Relaxed surfaces of S3Mg2Sc (P63/mmc)

Miller indices refer to the conventional cell with roughly a = 3.6 Å, c = 36.4 Å. A slab's termination, or an adsorbate's site, needn't be the most stable one. Unless it was free, the lattice is the bulk crystal's, which may come from another functional.

A (10-18) slab (32 Mg, 48 S and 16 Sc atoms), relaxed in r2SCAN+rVV10 with the first 48 atoms held:
96
Lattice="3.6596 0 0 0 44.3982 0 0 0 26.2138" pbc="T T F"
S 0 2.501 10.888
Sc 1.83 30.329 10.944
Mg 1.83 41.406 10.928
S 0 35.901 10.959
Mg 0 0.073 11.773
S 1.83 5.67 11.806
Sc 0 7.527 11.811
Mg 0 11.267 11.839
S 1.83 13.098 11.826
Mg 0 14.935 11.817
S 1.83 16.769 11.806
Mg 0 18.604 11.795
S 1.83 20.441 11.786
Mg 0 22.272 11.773
S 1.83 24.097 11.756
Sc 0 26.012 11.801
S 1.83 27.869 11.806
Mg 0 33.466 11.839
S 1.83 38.969 11.806
S 1.83 9.442 11.856
Sc 1.83 3.21 12.668
S 0 31.038 12.724
Mg 1.83 36.531 12.684
S 0 42.037 12.653
S 1.83 0.691 13.49
Sc 0 28.519 13.545
Mg 0 39.596 13.53
S 1.83 34.091 13.56
S 0 3.86 14.408
Sc 1.83 5.717 14.413
Mg 1.83 9.457 14.441
S 0 11.288 14.428
Mg 1.83 13.125 14.419
S 0 14.96 14.408
Mg 1.83 16.794 14.397
S 0 18.631 14.388
Mg 1.83 20.462 14.375
S 0 22.287 14.357
Sc 1.83 24.202 14.403
S 0 26.059 14.408
Mg 1.83 31.656 14.441
S 0 37.159 14.408
Mg 1.83 42.661 14.375
S 0 7.632 14.458
Sc 0 1.4 15.27
S 1.83 29.228 15.325
Mg 0 34.721 15.286
S 1.83 40.227 15.255
S 0 0.748 7.239
Sc 1.83 6.703 7.6
S 1.83 4.357 8.313
Mg 1.83 1.638 8.455
Mg 0 43.198 8.599
S 0 18.574 9.139
S 0 22.221 9.121
S 0 25.839 9.072
S 0 7.476 9.241
S 0 11.266 9.191
S 0 14.916 9.157
S 0 40.796 9.238
Sc 1.83 9.355 9.301
Mg 1.83 13.102 9.328
Mg 1.83 16.753 9.304
Mg 1.83 20.404 9.282
Mg 1.83 24.04 9.261
Sc 1.83 27.732 9.317
S 0 29.492 9.289
Mg 1.83 35.044 9.417
Sc 0 4.907 10
Mg 0 38.558 10.145
S 1.83 32.786 10.201
S 1.83 43.869 10.16
S 0 43.341 16.012
S 0 32.259 16.054
Mg 1.83 37.57 16.069
Sc 1.83 26.822 16.214
Mg 0 41.083 16.797
S 1.83 2.237 16.925
Sc 0 3.997 16.897
Mg 0 11.326 16.932
Mg 0 14.976 16.91
Mg 0 18.627 16.886
Sc 0 22.374 16.913
Mg 0 7.689 16.953
S 1.83 20.463 17.022
S 1.83 24.253 16.973
S 1.83 35.332 16.976
S 1.83 5.89 17.142
S 1.83 9.508 17.093
S 1.83 13.155 17.075
S 1.83 16.813 17.057
Mg 1.83 32.929 17.615
Mg 0 30.091 17.758
S 0 27.372 17.901
Sc 0 25.026 18.614
S 1.83 30.981 18.975

A (10-18) slab (32 Mg, 48 S and 16 Sc atoms), relaxed in r2SCAN+rVV10 with the first 54 atoms held:
96
Lattice="3.6596 0 0 0 44.3982 0 0 0 29.7436" pbc="T T F"
Sc 1.83 3.21 11.832
Mg 1.83 36.531 11.847
S 0 42.037 11.817
S 1.83 0.691 12.653
Sc 0 28.519 12.709
S 1.83 34.091 12.724
Mg 0 39.596 12.693
Mg 1.83 20.462 13.538
S 0 22.287 13.521
Mg 1.83 42.661 13.538
S 0 3.86 13.571
Sc 1.83 5.717 13.576
S 0 7.632 13.621
Mg 1.83 9.457 13.604
S 0 11.288 13.591
Mg 1.83 13.125 13.582
S 0 14.96 13.571
Mg 1.83 16.794 13.56
S 0 18.631 13.551
Sc 1.83 24.202 13.566
S 0 26.059 13.571
Mg 1.83 31.656 13.604
S 0 37.159 13.571
Sc 0 1.4 14.433
Mg 0 34.721 14.449
S 1.83 40.227 14.418
S 1.83 29.228 14.489
Sc 1.83 26.709 15.31
S 0 32.281 15.325
Mg 1.83 37.787 15.295
S 0 43.279 15.255
Mg 0 18.652 16.14
S 1.83 20.477 16.122
Mg 0 40.851 16.14
S 1.83 2.05 16.173
Sc 0 3.907 16.177
S 1.83 5.822 16.223
Mg 0 7.647 16.206
S 1.83 9.478 16.193
Mg 0 11.315 16.183
S 1.83 13.15 16.173
Mg 0 14.984 16.162
S 1.83 16.821 16.153
Sc 0 22.392 16.168
S 1.83 24.249 16.173
Mg 0 29.846 16.206
S 1.83 35.349 16.173
S 0 38.417 17.02
Sc 1.83 43.988 17.035
S 0 27.418 17.09
Mg 1.83 32.911 17.051
Sc 0 24.9 17.912
S 1.83 30.471 17.927
Mg 0 35.977 17.896
S 1.83 4.012 7.567
Mg 1.83 1.803 8.612
Sc 0 4.753 9.108
S 1.83 43.761 9.166
S 0 2.431 10.172
Mg 1.83 41.373 10.313
S 1.83 24.074 10.843
Mg 0 44.326 10.778
S 1.83 5.65 10.941
S 1.83 9.445 10.936
S 1.83 13.105 10.923
S 1.83 16.772 10.904
S 1.83 20.431 10.884
Mg 0 18.609 11.046
Mg 0 22.262 11.029
S 1.83 27.778 11.045
S 1.83 38.987 10.951
Sc 0 7.523 11.054
Mg 0 11.284 11.09
Mg 0 14.947 11.069
Sc 0 25.987 11.082
S 0 0.331 18.699
Sc 1.83 2.122 18.662
Mg 1.83 5.847 18.715
Mg 1.83 9.501 18.697
Mg 1.83 13.162 18.675
Mg 1.83 16.825 18.653
Sc 1.83 20.587 18.69
S 0 11.338 18.84
S 0 15.004 18.821
S 0 18.665 18.808
S 0 22.459 18.803
S 0 33.52 18.793
S 0 4.035 18.901
S 0 7.679 18.859
Mg 1.83 28.182 18.965
Mg 0 31.135 19.43
S 1.83 25.679 19.571
Sc 1.83 23.357 20.636
S 0 28.747 20.577
Mg 0 26.306 21.132
S 0 24.097 22.176

A (1 1 -2 12) slab (56 Mg, 84 S and 28 Sc atoms), relaxed in r2SCAN+rVV10:
168
Lattice="6.3386 0 0 0 42.5499 0 0 0 27.5297" pbc="T T F"
S 1.754 15.977 7.372
S 4.584 37.251 7.372
S 0.854 19.798 7.465
S 5.484 41.073 7.465
Mg 0.081 17.515 8.222
Mg 6.258 38.79 8.222
Sc 5.235 20.855 8.438
Sc 1.104 42.13 8.438
Mg 0.73 14.149 8.501
Mg 5.609 35.424 8.501
S 3.035 1.118 9.003
S 3.303 22.393 9.003
S 6.175 11.881 9.066
S 4.167 18.745 9.079
S 0.163 33.156 9.066
S 2.171 40.02 9.079
S 5.115 15.37 9.238
S 1.224 36.645 9.238
Mg 2.944 16.482 9.404
Mg 3.394 37.757 9.404
Sc 2.084 20.176 9.624
Sc 4.254 41.451 9.624
Mg 0.434 5.646 9.791
Mg 5.905 26.921 9.791
Sc 1.109 2.499 9.944
Sc 5.229 23.774 9.944
Mg 5.148 9.876 10.079
Mg 4.273 13.155 10.071
Mg 1.19 31.151 10.079
Mg 2.066 34.43 10.071
S 4.359 7.524 10.425
S 1.979 28.799 10.425
S 5.269 3.774 10.548
S 1.069 25.049 10.548
S 0.004 0.204 10.607
S 6.335 21.479 10.607
S 3.095 10.967 10.716
S 2.058 14.369 10.716
S 1.059 17.898 10.654
S 3.244 32.242 10.716
S 4.281 35.644 10.716
S 5.279 39.173 10.654
Mg 3.245 5.272 11.111
Mg 3.093 26.547 11.111
Sc 4.19 1.541 11.272
Sc 2.149 22.816 11.272
Mg 0.975 12.164 11.361
Mg 6.259 15.688 11.444
Sc 5.262 19.18 11.442
Mg 5.363 33.439 11.361
Mg 0.08 36.963 11.444
Sc 1.076 40.455 11.442
Mg 2.287 8.716 11.492
Mg 4.052 29.991 11.492
S 1.132 6.519 12.111
S 3.14 20.545 12.137
S 5.207 27.794 12.111
S 3.198 41.82 12.137
S 2.144 2.902 12.154
S 0.053 9.951 12.226
S 4.195 24.177 12.154
S 6.286 31.225 12.226
S 4.188 16.977 12.29
S 2.151 38.252 12.29
S 5.266 13.476 12.382
S 1.073 34.751 12.382
Mg 5.303 7.704 12.83
Mg 1.036 28.979 12.83
Sc 1.057 0.596 12.939
Mg 6.316 4.229 12.863
Sc 5.282 21.871 12.939
Mg 0.023 25.504 12.863
Mg 4.163 11.259 13.049
Mg 3.11 14.711 13.028
Sc 2.08 18.304 13.024
Mg 2.175 32.534 13.049
Mg 3.228 35.986 13.028
Sc 4.259 39.579 13.024
S 4.249 5.483 13.591
S 2.089 26.758 13.591
S 5.289 1.959 13.709
S 1.049 23.234 13.709
S 3.169 9 13.765
S 1.049 16.04 13.821
S 6.33 19.637 13.765
S 3.169 30.275 13.765
S 5.289 37.315 13.821
S 0.008 40.912 13.765
S 2.089 12.516 13.939
S 4.249 33.791 13.939
Mg 3.228 3.288 14.502
Mg 2.175 6.74 14.481
Sc 2.08 20.97 14.506
Mg 3.11 24.563 14.502
Mg 4.163 28.015 14.481
Sc 4.259 42.245 14.506
Sc 5.282 17.403 14.59
Sc 1.057 38.678 14.59
Mg 1.036 10.296 14.699
Mg 0.023 13.771 14.667
Mg 5.303 31.571 14.699
Mg 6.316 35.045 14.667
S 1.073 4.523 15.148
S 5.266 25.798 15.148
S 2.151 1.022 15.24
S 4.188 22.297 15.24
S 6.286 8.049 15.303
S 0.053 29.324 15.303
S 5.207 11.48 15.419
S 4.195 15.098 15.375
S 3.14 18.729 15.393
S 1.132 32.755 15.419
S 2.144 36.373 15.375
S 3.198 40.004 15.393
Mg 4.052 9.283 16.037
Mg 2.287 30.558 16.037
Mg 0.08 2.312 16.086
Sc 5.262 20.094 16.087
Mg 6.259 23.587 16.086
Sc 1.076 41.369 16.087
Mg 5.363 5.835 16.169
Mg 0.975 27.11 16.169
Sc 2.149 16.458 16.258
Sc 4.19 37.733 16.258
Mg 3.093 12.727 16.419
Mg 3.245 34.002 16.419
S 4.281 3.631 16.813
S 3.244 7.033 16.814
S 2.058 24.906 16.813
S 3.095 28.308 16.814
S 5.279 0.101 16.875
S 6.335 17.795 16.922
S 1.059 21.376 16.875
S 0.004 39.07 16.922
S 1.069 14.225 16.982
S 5.269 35.5 16.982
S 1.979 10.475 17.105
S 4.359 31.75 17.105
Mg 2.066 4.844 17.459
Mg 1.19 8.123 17.451
Mg 4.273 26.119 17.459
Mg 5.148 29.398 17.451
Sc 5.229 15.5 17.586
Sc 1.109 36.775 17.586
Mg 5.905 12.353 17.738
Mg 0.434 33.628 17.738
Sc 2.084 19.098 17.906
Sc 4.254 40.373 17.906
Mg 3.394 1.518 18.125
Mg 2.944 22.793 18.125
S 1.224 2.63 18.292
S 5.115 23.905 18.292
S 0.163 6.118 18.464
S 3.303 16.881 18.527
S 4.167 20.529 18.451
S 6.175 27.393 18.464
S 3.035 38.156 18.527
S 2.171 41.804 18.451
Mg 5.609 3.85 19.029
Mg 0.73 25.125 19.029
Sc 5.235 18.419 19.091
Sc 1.104 39.694 19.091
Mg 6.258 0.485 19.308
Mg 0.081 21.76 19.308
S 0.854 19.476 20.065
S 5.484 40.751 20.065
S 4.584 2.023 20.158
S 1.754 23.298 20.158

A (10-13) slab (32 Mg, 48 S and 16 Sc atoms), relaxed in r2SCAN+rVV10 with the first 65 atoms held:
96
Lattice="3.6596 0 0 1.8298 37.6664 0 0 0 31.7666" pbc="T T F"
Mg 1.83 30.114 11.681
S 1.83 22.092 11.772
Mg 1.83 14.315 11.927
Sc 3.66 26.861 11.924
S 3.66 3.126 12.283
Mg 3.66 20.386 12.419
S 3.66 12.595 12.57
S 3.66 37.638 12.552
S 1.83 34.466 12.817
S 1.83 18.672 13.063
S 3.66 31.295 13.081
Mg 1.83 10.881 13.215
S 1.83 28.141 13.35
S 3.66 24.85 13.583
Sc 1.83 4.406 13.709
Mg 3.66 16.951 13.706
S 3.66 9.174 13.861
Mg 3.66 1.152 13.952
Sc 1.83 23.106 14.22
Mg 3.66 35.651 14.217
S 1.83 15.233 14.35
Sc 1.83 7.361 14.48
Mg 1.83 32.482 14.483
Mg 3.66 29.314 14.748
S 3.66 21.292 14.839
Mg 3.66 13.515 14.994
Sc 1.83 26.061 14.991
S 3.66 5.617 15.117
S 1.83 2.326 15.35
Mg 1.83 19.586 15.485
S 1.83 11.795 15.637
S 1.83 36.838 15.619
S 3.66 33.666 15.883
S 3.66 17.872 16.13
S 1.83 30.495 16.148
Mg 3.66 10.081 16.281
S 3.66 27.341 16.417
S 1.83 24.05 16.65
Sc 3.66 3.606 16.776
Mg 1.83 16.151 16.773
S 1.83 8.374 16.928
Mg 1.83 0.352 17.019
Sc 3.66 22.306 17.287
Mg 1.83 34.851 17.284
S 3.66 14.433 17.417
Sc 3.66 6.561 17.547
Mg 3.66 31.682 17.549
Mg 1.83 28.514 17.815
S 1.83 20.492 17.905
Mg 1.83 12.715 18.06
Sc 3.66 25.261 18.058
S 1.83 4.817 18.183
S 3.66 1.526 18.417
Mg 3.66 18.786 18.552
S 3.66 10.995 18.703
S 3.66 36.038 18.686
S 1.83 32.866 18.95
S 1.83 17.072 19.197
S 3.66 29.695 19.214
Mg 1.83 9.281 19.348
S 1.83 26.541 19.483
Sc 1.83 2.806 19.842
Mg 3.66 15.351 19.84
S 3.66 7.574 19.994
Mg 1.83 37.219 20.085
S 3.66 26.344 7.532
Sc 1.83 24.696 8.229
Mg 3.66 30.821 8.491
S 3.66 22.822 8.645
Mg 1.83 34.122 8.62
Sc 1.83 27.648 8.788
Mg 1.83 21.183 9.447
S 3.66 35.341 9.734
S 3.66 19.432 9.941
S 1.83 32.04 9.982
S 3.66 28.868 10.284
S 1.83 25.656 10.544
Mg 1.83 17.769 10.725
Sc 3.66 23.892 11.135
S 3.66 15.991 11.187
Mg 1.83 36.485 11.334
Mg 3.66 33.317 11.436
Mg 3.66 33.981 20.168
Sc 1.83 5.775 20.639
S 1.83 13.674 20.578
Mg 3.66 11.9 21.042
S 3.66 4.018 21.218
S 1.83 0.827 21.483
S 1.83 10.236 21.824
S 1.83 35.235 21.761
Mg 3.66 8.489 22.32
Mg 3.66 36.41 22.949
Sc 3.66 2.048 22.971
S 1.83 6.85 23.121
Sc 3.66 4.981 23.538
S 1.83 3.33 24.24

A (0001) slab (16 Mg, 24 S and 8 Sc atoms), relaxed in r2SCAN+rVV10 with the first 38 atoms held:
48
Lattice="3.6596 0 0 0 6.3386 0 0 0 51.3467" pbc="T T F"
S 0 0 11.948
S 1.83 3.169 11.948
Mg 0 2.113 13.448
Mg 1.83 5.282 13.448
S 1.83 1.056 14.951
S 0 4.226 14.951
Mg 0 0 16.446
Mg 1.83 3.169 16.446
S 0 2.113 17.934
S 1.83 5.282 17.934
Sc 1.83 1.056 19.533
Sc 0 4.226 19.533
S 0 0 21.06
S 1.83 3.169 21.06
Sc 1.83 1.056 22.587
Sc 0 4.226 22.587
S 0 2.113 24.185
S 1.83 5.282 24.185
Mg 0 0 25.673
Mg 1.83 3.169 25.673
S 1.83 1.056 27.169
S 0 4.226 27.169
Mg 0 2.113 28.672
Mg 1.83 5.282 28.672
S 0 0 30.171
S 1.83 3.169 30.171
Mg 1.83 1.056 31.671
Mg 0 4.226 31.671
S 0 2.113 33.174
S 1.83 5.282 33.174
Mg 0 0 34.67
Mg 1.83 3.169 34.67
S 1.83 1.056 36.158
S 0 4.226 36.158
Sc 0 2.113 37.756
Sc 1.83 5.282 37.756
S 0 0 39.283
S 1.83 3.169 39.283
Mg 0 0.077 8.059
S 1.83 5.199 8.853
S 0 2.158 8.98
Mg 1.83 1.14 10.393
Mg 0 4.162 10.445
Sc 0 2.092 40.862
Sc 1.83 5.295 40.896
S 1.83 1.067 42.306
S 0 4.197 42.382
Mg 1.83 3.068 43.732

A (10-18) slab (64 Mg, 96 S and 32 Sc atoms), relaxed in r2SCAN+rVV10 with the first 96 atoms held:
192
Lattice="7.3192 0 0 0 44.3982 0 0 0 26.2138" pbc="T T F"
S 0 2.501 10.888
S 3.66 2.501 10.888
Sc 1.83 30.329 10.944
Sc 5.489 30.329 10.944
Mg 1.83 41.406 10.928
Mg 5.489 41.406 10.928
S 0 35.901 10.959
S 3.66 35.901 10.959
Mg 0 0.073 11.773
Mg 3.66 0.073 11.773
S 1.83 5.67 11.806
S 5.489 5.67 11.806
Sc 0 7.527 11.811
Sc 3.66 7.527 11.811
Mg 0 11.267 11.839
Mg 3.66 11.267 11.839
S 1.83 13.098 11.826
S 5.489 13.098 11.826
Mg 0 14.935 11.817
Mg 3.66 14.935 11.817
S 1.83 16.769 11.806
S 5.489 16.769 11.806
Mg 0 18.604 11.795
Mg 3.66 18.604 11.795
S 1.83 20.441 11.786
S 5.489 20.441 11.786
Mg 0 22.272 11.773
Mg 3.66 22.272 11.773
S 1.83 24.097 11.756
S 5.489 24.097 11.756
Sc 0 26.012 11.801
Sc 3.66 26.012 11.801
S 1.83 27.869 11.806
S 5.489 27.869 11.806
Mg 0 33.466 11.839
Mg 3.66 33.466 11.839
S 1.83 38.969 11.806
S 5.489 38.969 11.806
S 1.83 9.442 11.856
S 5.489 9.442 11.856
Sc 1.83 3.21 12.668
Sc 5.489 3.21 12.668
S 0 31.038 12.724
S 3.66 31.038 12.724
Mg 1.83 36.531 12.684
Mg 5.489 36.531 12.684
S 0 42.037 12.653
S 3.66 42.037 12.653
S 1.83 0.691 13.49
S 5.489 0.691 13.49
Sc 0 28.519 13.545
Sc 3.66 28.519 13.545
Mg 0 39.596 13.53
Mg 3.66 39.596 13.53
S 1.83 34.091 13.56
S 5.489 34.091 13.56
S 0 3.86 14.408
S 3.66 3.86 14.408
Sc 1.83 5.717 14.413
Sc 5.489 5.717 14.413
Mg 1.83 9.457 14.441
Mg 5.489 9.457 14.441
S 0 11.288 14.428
S 3.66 11.288 14.428
Mg 1.83 13.125 14.419
Mg 5.489 13.125 14.419
S 0 14.96 14.408
S 3.66 14.96 14.408
Mg 1.83 16.794 14.397
Mg 5.489 16.794 14.397
S 0 18.631 14.388
S 3.66 18.631 14.388
Mg 1.83 20.462 14.375
Mg 5.489 20.462 14.375
S 0 22.287 14.357
S 3.66 22.287 14.357
Sc 1.83 24.202 14.403
Sc 5.489 24.202 14.403
S 0 26.059 14.408
S 3.66 26.059 14.408
Mg 1.83 31.656 14.441
Mg 5.489 31.656 14.441
S 0 37.159 14.408
S 3.66 37.159 14.408
Mg 1.83 42.661 14.375
Mg 5.489 42.661 14.375
S 0 7.632 14.458
S 3.66 7.632 14.458
Sc 0 1.4 15.27
Sc 3.66 1.4 15.27
S 1.83 29.228 15.325
S 5.489 29.228 15.325
Mg 0 34.721 15.286
Mg 3.66 34.721 15.286
S 1.83 40.227 15.255
S 5.489 40.227 15.255
S 0.048 1.153 7.431
S 6.998 34.425 7.554
Sc 1.841 6.734 7.797
Mg 1.913 39.946 8.024
S 1.852 4.35 8.317
S 1.772 37.612 8.367
Sc 7.257 32.203 8.683
Mg 7.226 43.519 8.694
Mg 5.813 2.512 8.763
Mg 1.677 1.809 9.131
S 0 18.584 9.137
S 3.66 18.585 9.136
S 0 22.241 9.115
S 3.66 22.244 9.116
S -0.001 25.885 9.065
S 3.659 25.886 9.079
S 7.315 29.677 9.108
Mg 1.444 35.26 9.064
S 0.014 40.849 9.094
S 3.701 7.482 9.211
S 7.3 7.501 9.21
S 3.679 11.274 9.182
S 7.306 11.271 9.181
S 0.002 14.923 9.155
S 3.658 14.923 9.155
S 3.658 29.561 9.237
S 3.76 40.611 9.229
Sc 1.839 9.375 9.317
Mg 1.831 13.097 9.331
Mg 5.492 13.106 9.33
Mg 1.83 16.76 9.305
Mg 5.49 16.759 9.305
Mg 1.83 20.418 9.283
Mg 5.489 20.418 9.283
Mg 1.828 24.07 9.272
Mg 5.491 24.069 9.27
Sc 1.837 27.779 9.313
Sc 5.482 27.776 9.315
Sc 5.489 9.333 9.363
Mg 5.568 35.025 9.426
Sc 3.724 4.916 9.987
Sc 0.01 4.993 10.033
S 1.832 32.881 10.082
Mg 3.513 38.347 10.126
Mg 0.11 38.451 10.122
S 1.858 43.873 10.133
S 5.429 32.76 10.211
S 5.452 43.823 10.219
S 0.037 32.305 15.995
S 0.061 43.367 16.002
S 3.632 32.254 16.081
Mg 5.38 37.676 16.092
Mg 1.976 37.78 16.087
S 3.657 43.246 16.131
Sc 5.48 26.736 16.181
Sc 1.766 26.813 16.227
Mg 7.24 41.102 16.788
Sc 0.007 3.953 16.899
Sc 3.653 3.95 16.901
Mg 3.662 7.66 16.942
Mg 7.318 7.66 16.943
Mg 0 11.311 16.931
Mg 3.66 11.311 16.93
Mg 0 14.97 16.909
Mg 3.659 14.969 16.909
Mg 3.659 18.632 16.883
Mg 7.316 18.623 16.884
Sc 0 22.396 16.851
Sc 3.651 22.354 16.897
S 1.832 2.168 16.977
S 1.81 20.456 17.032
S 5.502 20.458 17.033
S 1.788 24.247 17.003
S 5.508 24.228 17.003
S 1.73 35.517 16.985
S 5.494 2.052 17.106
S 1.831 5.843 17.135
S 5.49 5.844 17.149
S 1.83 9.485 17.098
S 5.49 9.488 17.099
S 1.829 13.144 17.078
S 5.489 13.145 17.077
S 1.831 16.806 17.059
S 5.487 16.806 17.059
Mg 3.813 29.92 17.083
S 5.476 35.278 17.119
Mg 4.045 40.868 17.15
Mg 6.996 29.217 17.451
Mg 5.583 32.608 17.519
Sc 5.551 43.924 17.53
S 3.717 38.516 17.847
S 3.637 27.38 17.897
Mg 3.577 36.182 18.19
Sc 3.648 24.995 18.417
S 5.81 41.702 18.659
S 5.441 30.576 18.783
